Relaxed crystal structures

Y6Mg7Ga8O28 (P-1), relaxed in r2SCAN:
{"group": "P-1", "cell": {"a": 9.013, "b": 8.999, "c": 9.24, "alpha": 82.1, "beta": 114.69, "gamma": 119.93}, "sites": [["Mg", "1a", 0, 0, 0], ["Y", "2i", 0.1448, 0.4231, 0.001], ["Y", "2i", 0.2825, 0.8581, -0.0021], ["Y", "2i", 0.4225, 0.2827, -0.0079], ["Ga", "2i", 0.9837, 0.8003, 0.3606], ["Ga", "2i", 0.1232, 0.2262, 0.3602], ["Ga", "2i", 0.2647, 0.6572, 0.3614], ["Ga", "2i", 0.3995, 0.0788, 0.349], ["Mg", "2i", 0.5505, 0.5064, 0.3594], ["Mg", "2i", 0.6937, 0.9385, 0.356], ["Mg", "2i", 0.8368, 0.3661, 0.3578], ["O", "2i", 0.888, 0.7895, 0.1366], ["O", "2i", 0.0203, 0.195, 0.1359], ["O", "2i", 0.2846, 0.0586, 0.1272], ["O", "2i", 0.1569, 0.6291, 0.1352], ["O", "2i", 0.4403, 0.4841, 0.1263], ["O", "2i", 0.582, 0.9193, 0.1251], ["O", "2i", 0.7264, 0.3469, 0.1242], ["O", "2i", 0.1939, 0.0419, 0.3955], ["O", "2i", 0.3166, 0.4658, 0.3875], ["O", "2i", 0.457, 0.8959, 0.3805], ["O", "2i", 0.6029, 0.3059, 0.3942], ["O", "2i", 0.7647, 0.7517, 0.3877], ["O", "2i", 0.9096, 0.1801, 0.3915], ["O", "2i", 0.0482, 0.6189, 0.3881]]}

Y10Mg11Ga12O44 (P-1), relaxed in r2SCAN:
{"group": "P-1", "cell": {"a": 12.355, "b": 9.05, "c": 10.962, "alpha": 69.3, "beta": 124.3, "gamma": 92.99}, "sites": [["Mg", "1a", 0, 0, 0], ["Y", "2i", 0.0871, 0.361, -0.0043], ["Y", "2i", 0.1738, 0.7344, -0.0085], ["Y", "2i", 0.2709, 0.0877, 0.0051], ["Y", "2i", 0.3607, 0.4541, -0.0063], ["Y", "2i", 0.4548, 0.8178, -0.0009], ["Ga", "2i", 0.0528, 0.7098, 0.3593], ["Ga", "2i", 0.1463, 0.0701, 0.3599], ["Ga", "2i", 0.3257, 0.7964, 0.3587], ["Ga", "2i", 0.506, 0.5282, 0.357], ["Ga", "2i", 0.5997, 0.8845, 0.3647], ["Ga", "2i", 0.965, 0.343, 0.365], ["Mg", "2i", 0.2332, 0.4352, 0.356], ["Mg", "2i", 0.4162, 0.1636, 0.3583], ["Mg", "2i", 0.6873, 0.253, 0.3573], ["Mg", "2i", 0.7821, 0.6148, 0.3602], ["Mg", "2i", 0.8704, 0.9801, 0.3592], ["O", "2i", 0.9491, 0.8065, 0.1339], ["O", "2i", 0.0388, 0.1475, 0.134], ["O", "2i", 0.2075, 0.8855, 0.1342], ["O", "2i", 0.3945, 0.6144, 0.1314], ["O", "2i", 0.4909, 0.975, 0.1377], ["O", "2i", 0.8564, 0.43, 0.1386], ["O", "2i", 0.1223, 0.527, 0.1219], ["O", "2i", 0.3012, 0.2565, 0.1239], ["O", "2i", 0.574, 0.3441, 0.1242], ["O", "2i", 0.6691, 0.7137, 0.126], ["O", "2i", 0.7565, 0.071, 0.1238], ["O", "2i", 0.1911, 0.8451, 0.3918], ["O", "2i", 0.2763, 0.2047, 0.39], ["O", "2i", 0.3746, 0.5793, 0.3859], ["O", "2i", 0.4587, 0.931, 0.3845], ["O", "2i", 0.5541, 0.3117, 0.3951], ["O", "2i", 0.6361, 0.6646, 0.3892], ["O", "2i", 0.7291, 0.0216, 0.3915], ["O", "2i", 0.8299, 0.3876, 0.3897], ["O", "2i", 0.9234, 0.7538, 0.3926], ["O", "2i", 0.0109, 0.1265, 0.3839], ["O", "2i", 0.0909, 0.4902, 0.3842]]}

Y10Mg11In12O44 (P-1), relaxed in r2SCAN:
{"group": "P-1", "cell": {"a": 12.735, "b": 9.348, "c": 11.399, "alpha": 69.43, "beta": 123.94, "gamma": 93}, "sites": [["Mg", "1a", 0, 0, 0], ["Y", "2i", 0.0933, 0.3593, 0.0076], ["Y", "2i", 0.1779, 0.7319, -0.0013], ["Y", "2i", 0.2659, 0.0949, -0.0086], ["Y", "2i", 0.3636, 0.4502, -0.0033], ["Y", "2i", 0.4489, 0.8204, -0.0108], ["In", "2i", 0.0502, 0.7048, 0.3547], ["In", "2i", 0.1418, 0.0735, 0.3568], ["In", "2i", 0.3235, 0.8048, 0.3535], ["In", "2i", 0.5074, 0.5236, 0.3528], ["In", "2i", 0.5981, 0.8904, 0.3572], ["In", "2i", 0.9598, 0.3436, 0.358], ["Mg", "2i", 0.2305, 0.4357, 0.3509], ["Mg", "2i", 0.413, 0.1654, 0.3501], ["Mg", "2i", 0.6861, 0.2564, 0.3513], ["Mg", "2i", 0.7754, 0.6206, 0.3527], ["Mg", "2i", 0.8681, 0.9816, 0.3529], ["O", "2i", 0.9423, 0.8061, 0.1179], ["O", "2i", 0.0288, 0.1555, 0.1198], ["O", "2i", 0.2026, 0.8964, 0.117], ["O", "2i", 0.3887, 0.6219, 0.1156], ["O", "2i", 0.4791, 0.9806, 0.1179], ["O", "2i", 0.847, 0.4385, 0.1188], ["O", "2i", 0.1188, 0.5297, 0.1208], ["O", "2i", 0.3009, 0.2546, 0.1196], ["O", "2i", 0.5744, 0.3471, 0.123], ["O", "2i", 0.6634, 0.7116, 0.1219], ["O", "2i", 0.7584, 0.0733, 0.123], ["O", "2i", 0.1925, 0.8427, 0.3994], ["O", "2i", 0.2806, 0.2158, 0.384], ["O", "2i", 0.3672, 0.5722, 0.386], ["O", "2i", 0.4609, 0.9455, 0.3878], ["O", "2i", 0.5521, 0.295, 0.3878], ["O", "2i", 0.6464, 0.6628, 0.3903], ["O", "2i", 0.7351, 0.0338, 0.3835], ["O", "2i", 0.8197, 0.3983, 0.386], ["O", "2i", 0.91, 0.7585, 0.3841], ["O", "2i", 0.0022, 0.1157, 0.3882], ["O", "2i", 0.1021, 0.4785, 0.3886]]}

Y10Mg11In12O44 (P-1), relaxed in r2SCAN:
{"group": "P-1", "cell": {"a": 12.729, "b": 9.345, "c": 9.629, "alpha": 114.63, "beta": 84.19, "gamma": 93.04}, "sites": [["Mg", "1a", 0, 0, 0], ["Y", "2i", 0.089, 0.359, -0.0108], ["Y", "2i", 0.1813, 0.7278, 0.003], ["Y", "2i", 0.2701, 0.0853, -0.0005], ["Y", "2i", 0.3605, 0.459, 0.0004], ["Y", "2i", 0.4529, 0.8223, 0.0005], ["In", "2i", 0.8561, 0.9986, 0.3555], ["In", "2i", 0.945, 0.3614, 0.3489], ["In", "2i", 0.1325, 0.0887, 0.3553], ["In", "2i", 0.2239, 0.4552, 0.3559], ["In", "2i", 0.4956, 0.5452, 0.3571], ["In", "2i", 0.584, 0.9105, 0.357], ["Mg", "2i", 0.0394, 0.7251, 0.3509], ["Mg", "2i", 0.3117, 0.8167, 0.3522], ["Mg", "2i", 0.4034, 0.1779, 0.3516], ["Mg", "2i", 0.6739, 0.2707, 0.3511], ["Mg", "2i", 0.7663, 0.6334, 0.353], ["O", "2i", 0.8764, 0.9062, 0.1189], ["O", "2i", 0.9643, 0.2542, 0.1143], ["O", "2i", 0.138, 0.9918, 0.1186], ["O", "2i", 0.054, 0.6242, 0.1226], ["O", "2i", 0.2332, 0.3523, 0.1171], ["O", "2i", 0.3257, 0.7197, 0.122], ["O", "2i", 0.4158, 0.082, 0.1214], ["O", "2i", 0.5077, 0.444, 0.1179], ["O", "2i", 0.6006, 0.8075, 0.118], ["O", "2i", 0.6907, 0.1736, 0.121], ["O", "2i", 0.7811, 0.5358, 0.1228], ["O", "2i", 0.9767, 0.1702, 0.398], ["O", "2i", 0.0668, 0.5324, 0.3893], ["O", "2i", 0.1595, 0.8855, 0.3867], ["O", "2i", 0.2547, 0.2538, 0.3864], ["O", "2i", 0.3415, 0.625, 0.3838], ["O", "2i", 0.4267, 0.9834, 0.3866], ["O", "2i", 0.522, 0.3397, 0.3865], ["O", "2i", 0.6184, 0.7089, 0.3859], ["O", "2i", 0.7026, 0.0812, 0.3865], ["O", "2i", 0.7888, 0.4383, 0.3882], ["O", "2i", 0.8858, 0.7937, 0.3845]]}

Y10Mg11In12O44 (P-1), relaxed in r2SCAN:
{"group": "P-1", "cell": {"a": 12.734, "b": 9.335, "c": 10.271, "alpha": 62.87, "beta": 106.64, "gamma": 92.96}, "sites": [["Mg", "1a", 0, 0, 0], ["Y", "2i", 0.0882, 0.3531, 0.0127], ["Y", "2i", 0.1751, 0.7301, 0.0018], ["Y", "2i", 0.273, 0.0894, 0.0027], ["Y", "2i", 0.3655, 0.4567, -0.005], ["Y", "2i", 0.4581, 0.8193, 0.0006], ["In", "2i", 0.9522, 0.6816, 0.3488], ["In", "2i", 0.2277, 0.7667, 0.3556], ["In", "2i", 0.3202, 0.1286, 0.3587], ["In", "2i", 0.4101, 0.4943, 0.3564], ["In", "2i", 0.7715, 0.9469, 0.3568], ["In", "2i", 0.8616, 0.3121, 0.3512], ["Mg", "2i", 0.0437, 0.0446, 0.3504], ["Mg", "2i", 0.1363, 0.404, 0.3524], ["Mg", "2i", 0.5001, 0.86, 0.3521], ["Mg", "2i", 0.5889, 0.2241, 0.3518], ["Mg", "2i", 0.6797, 0.5864, 0.3524], ["O", "2i", 0.9073, 0.7971, 0.1142], ["O", "2i", 0.9954, 0.1459, 0.1232], ["O", "2i", 0.1706, 0.8852, 0.1188], ["O", "2i", 0.0841, 0.5175, 0.1228], ["O", "2i", 0.2688, 0.2454, 0.12], ["O", "2i", 0.3576, 0.6102, 0.1179], ["O", "2i", 0.4496, 0.9704, 0.122], ["O", "2i", 0.5405, 0.3346, 0.1216], ["O", "2i", 0.6337, 0.6988, 0.1222], ["O", "2i", 0.7227, 0.0639, 0.1177], ["O", "2i", 0.8149, 0.4301, 0.1154], ["O", "2i", 0.0827, 0.8162, 0.3947], ["O", "2i", 0.1695, 0.1786, 0.3845], ["O", "2i", 0.2602, 0.5352, 0.3858], ["O", "2i", 0.3597, 0.9008, 0.3857], ["O", "2i", 0.4508, 0.2648, 0.3885], ["O", "2i", 0.5401, 0.635, 0.3868], ["O", "2i", 0.6238, 0.9975, 0.3862], ["O", "2i", 0.7142, 0.3596, 0.3855], ["O", "2i", 0.8055, 0.7156, 0.3872], ["O", "2i", 0.9037, 0.0818, 0.3857], ["O", "2i", 0.996, 0.4461, 0.3903]]}

Y10Mg11In12O44 (P1), relaxed in r2SCAN:
{"group": "P1", "cell": {"a": 12.745, "b": 9.35, "c": 9.601, "alpha": 114.74, "beta": 84.16, "gamma": 93.04}, "sites": [["In", "1a", 0, 0, 0], ["Y", "1a", 0.0884, 0.3582, 0.9935], ["Y", "1a", 0.9105, 0.629, -0.0014], ["Y", "1a", 0.1836, 0.7186, -0.005], ["Y", "1a", 0.819, 0.2725, 1.0054], ["Y", "1a", 0.2749, 0.0809, -0.0048], ["Y", "1a", 0.7269, 0.9046, -0.0089], ["Y", "1a", 0.3614, 0.4526, -0.0042], ["Y", "1a", 0.6404, 0.5326, -0.0107], ["Y", "1a", 0.4533, 0.8155, -0.0044], ["Y", "1a", 0.549, 0.172, -0.0055], ["In", "1a", 0.8587, 0.9985, 0.3522], ["In", "1a", 0.1447, -0.0048, 0.637], ["Mg", "1a", 0.9465, 0.3569, 0.3485], ["In", "1a", 0.054, 0.6287, 0.639], ["In", "1a", 0.1298, 0.0868, 0.3535], ["In", "1a", 0.8678, 0.9062, 0.6371], ["In", "1a", 0.2209, 0.4495, 0.3518], ["In", "1a", 0.7798, 0.5348, 0.6316], ["In", "1a", 0.4957, 0.5391, 0.3516], ["In", "1a", 0.5056, 0.4482, 0.6364], ["In", "1a", 0.5862, 0.9035, 0.3516], ["In", "1a", 0.4174, 0.0829, 0.6365], ["Mg", "1a", 0.0387, 0.7167, 0.3453], ["Mg", "1a", 0.9611, 0.2707, 0.6444], ["Mg", "1a", 0.3117, 0.8107, 0.3472], ["Mg", "1a", 0.6898, 0.1775, 0.6437], ["Mg", "1a", 0.4041, 0.1724, 0.3476], ["Mg", "1a", 0.5974, 0.8145, 0.6412], ["Mg", "1a", 0.6779, 0.2663, 0.347], ["Mg", "1a", 0.3262, 0.7226, 0.6427], ["Mg", "1a", 0.7686, 0.6255, 0.3484], ["Mg", "1a", 0.2341, 0.3605, 0.6424], ["O", "1a", 0.8762, 0.8987, 0.1123], ["O", "1a", 0.1254, 0.0889, 0.876], ["O", "1a", 0.9653, 0.2513, 0.1176], ["O", "1a", 0.037, 0.7424, 0.8782], ["O", "1a", 0.1398, 0.9858, 0.1135], ["O", "1a", 0.8621, 0.0038, 0.8765], ["O", "1a", 0.0539, 0.6206, 0.1156], ["O", "1a", 0.9465, 0.3676, 0.8762], ["O", "1a", 0.2351, 0.3452, 0.1116], ["O", "1a", 0.7669, 0.6408, 0.8746], ["O", "1a", 0.3258, 0.7134, 0.1163], ["O", "1a", 0.6766, 0.2732, 0.875], ["O", "1a", 0.417, 0.0759, 0.1164], ["O", "1a", 0.5837, 0.911, 0.8726], ["O", "1a", 0.509, 0.4379, 0.1117], ["O", "1a", 0.4919, 0.5497, 0.8764], ["O", "1a", 0.6013, 0.7999, 0.1115], ["O", "1a", 0.4008, 0.1862, 0.8765], ["O", "1a", 0.6904, 0.1643, 0.1158], ["O", "1a", 0.3104, 0.8211, 0.8741], ["O", "1a", 0.7813, 0.533, 0.1171], ["O", "1a", 0.2191, 0.4575, 0.8735], ["O", "1a", 0.9768, 0.1699, 0.3893], ["O", "1a", 0.0234, 0.8261, 0.5987], ["O", "1a", 0.0639, 0.5218, 0.3812], ["O", "1a", 0.9345, 0.4627, 0.6126], ["O", "1a", 0.1592, 0.8802, 0.38], ["O", "1a", 0.8417, 0.1103, 0.609], ["O", "1a", 0.2549, 0.2472, 0.38], ["O", "1a", 0.7464, 0.7418, 0.6112], ["O", "1a", 0.3409, 0.6176, 0.3779], ["O", "1a", 0.6594, 0.3697, 0.6136], ["O", "1a", 0.4284, 0.9757, 0.38], ["O", "1a", 0.5743, 0.0111, 0.6093], ["O", "1a", 0.5239, 0.3334, 0.3805], ["O", "1a", 0.4779, 0.6541, 0.6083], ["O", "1a", 0.6194, 0.7023, 0.3825], ["O", "1a", 0.3823, 0.2847, 0.6082], ["O", "1a", 0.7038, 0.0747, 0.3815], ["O", "1a", 0.2978, 0.9134, 0.6084], ["O", "1a", 0.7952, 0.4291, 0.3788], ["O", "1a", 0.211, 0.5565, 0.6093], ["O", "1a", 0.8861, 0.7905, 0.379], ["O", "1a", 0.1145, 0.2012, 0.6119]]}

Y10Mg11In12O44 (P1), relaxed in r2SCAN:
{"group": "P1", "cell": {"a": 12.744, "b": 9.34, "c": 10.237, "alpha": 62.8, "beta": 106.71, "gamma": 92.97}, "sites": [["In", "1a", 0, 0, 0], ["Y", "1a", 0.0888, 0.364, 0.0025], ["Y", "1a", 0.9125, 0.6483, 0.9898], ["Y", "1a", 0.1789, 0.7322, -0.0048], ["Y", "1a", 0.8223, 0.2803, 0.9905], ["Y", "1a", 0.2764, 0.0955, -0.0035], ["Y", "1a", 0.7309, 0.9063, 1.0075], ["Y", "1a", 0.3666, 0.4619, 0.9881], ["Y", "1a", 0.6346, 0.5486, 0.0004], ["Y", "1a", 0.4593, 0.8248, -0.0057], ["Y", "1a", 0.544, 0.1848, -0.0049], ["Mg", "1a", 0.9536, 0.6837, 0.3488], ["In", "1a", 0.047, 0.3296, 0.6393], ["In", "1a", 0.2259, 0.7691, 0.354], ["In", "1a", 0.7716, 0.2391, 0.6368], ["In", "1a", 0.3197, 0.1338, 0.3525], ["In", "1a", 0.6817, 0.8762, 0.6378], ["In", "1a", 0.4114, 0.4986, 0.3513], ["In", "1a", 0.5903, 0.5122, 0.6371], ["In", "1a", 0.7752, 0.948, 0.3535], ["In", "1a", 0.2285, 0.0584, 0.6369], ["In", "1a", 0.8645, 0.3202, 0.3473], ["In", "1a", 0.1362, 0.6927, 0.639], ["Mg", "1a", 0.0441, 0.0441, 0.3478], ["Mg", "1a", 0.9563, 0.9623, 0.6421], ["Mg", "1a", 0.135, 0.4104, 0.3478], ["Mg", "1a", 0.8655, 0.6025, 0.6395], ["Mg", "1a", 0.5012, 0.8649, 0.3481], ["Mg", "1a", 0.5016, 0.1434, 0.6441], ["Mg", "1a", 0.5903, 0.2276, 0.3471], ["Mg", "1a", 0.4113, 0.7815, 0.642], ["Mg", "1a", 0.6841, 0.5925, 0.3499], ["Mg", "1a", 0.3212, 0.4184, 0.6413], ["O", "1a", 0.9106, 0.7973, 0.1177], ["O", "1a", 0.093, 0.2067, 0.8786], ["O", "1a", 0.9963, 0.1497, 0.1168], ["O", "1a", 0.0052, 0.8607, 0.8727], ["O", "1a", 0.1732, 0.8888, 0.1142], ["O", "1a", 0.828, 0.1191, 0.8762], ["O", "1a", 0.0862, 0.5224, 0.1163], ["O", "1a", 0.916, 0.4886, 0.8736], ["O", "1a", 0.2683, 0.2512, 0.1124], ["O", "1a", 0.7329, 0.7605, 0.8781], ["O", "1a", 0.3582, 0.6153, 0.1116], ["O", "1a", 0.6429, 0.396, 0.8764], ["O", "1a", 0.4506, 0.9754, 0.1168], ["O", "1a", 0.5537, 0.0324, 0.8754], ["O", "1a", 0.5408, 0.3395, 0.1158], ["O", "1a", 0.4605, 0.6706, 0.8729], ["O", "1a", 0.6329, 0.7014, 0.1188], ["O", "1a", 0.3679, 0.3051, 0.8724], ["O", "1a", 0.7241, 0.0728, 0.1126], ["O", "1a", 0.2785, 0.9407, 0.8773], ["O", "1a", 0.815, 0.4349, 0.1096], ["O", "1a", 0.1861, 0.5756, 0.8781], ["O", "1a", 0.0795, 0.8171, 0.387], ["O", "1a", 0.9181, 0.1879, 0.6033], ["O", "1a", 0.1687, 0.1833, 0.3784], ["O", "1a", 0.8323, 0.8258, 0.6124], ["O", "1a", 0.2614, 0.54, 0.3802], ["O", "1a", 0.7413, 0.4692, 0.6111], ["O", "1a", 0.3588, 0.9053, 0.3796], ["O", "1a", 0.6402, 0.1055, 0.6054], ["O", "1a", 0.4506, 0.2699, 0.3811], ["O", "1a", 0.5502, 0.7411, 0.6069], ["O", "1a", 0.5414, 0.6399, 0.3816], ["O", "1a", 0.4615, 0.3687, 0.6089], ["O", "1a", 0.6261, 1.0011, 0.3808], ["O", "1a", 0.3768, 0.0076, 0.6092], ["O", "1a", 0.7153, 0.3655, 0.3793], ["O", "1a", 0.2869, 0.6434, 0.612], ["O", "1a", 0.8103, 0.7222, 0.3767], ["O", "1a", 0.1955, 0.2889, 0.6084], ["O", "1a", 0.9051, 0.0889, 0.3809], ["O", "1a", 0.0971, 0.9214, 0.6117], ["O", "1a", 0.9952, 0.4583, 0.3824], ["O", "1a", 0.0047, 0.5566, 0.6093]]}
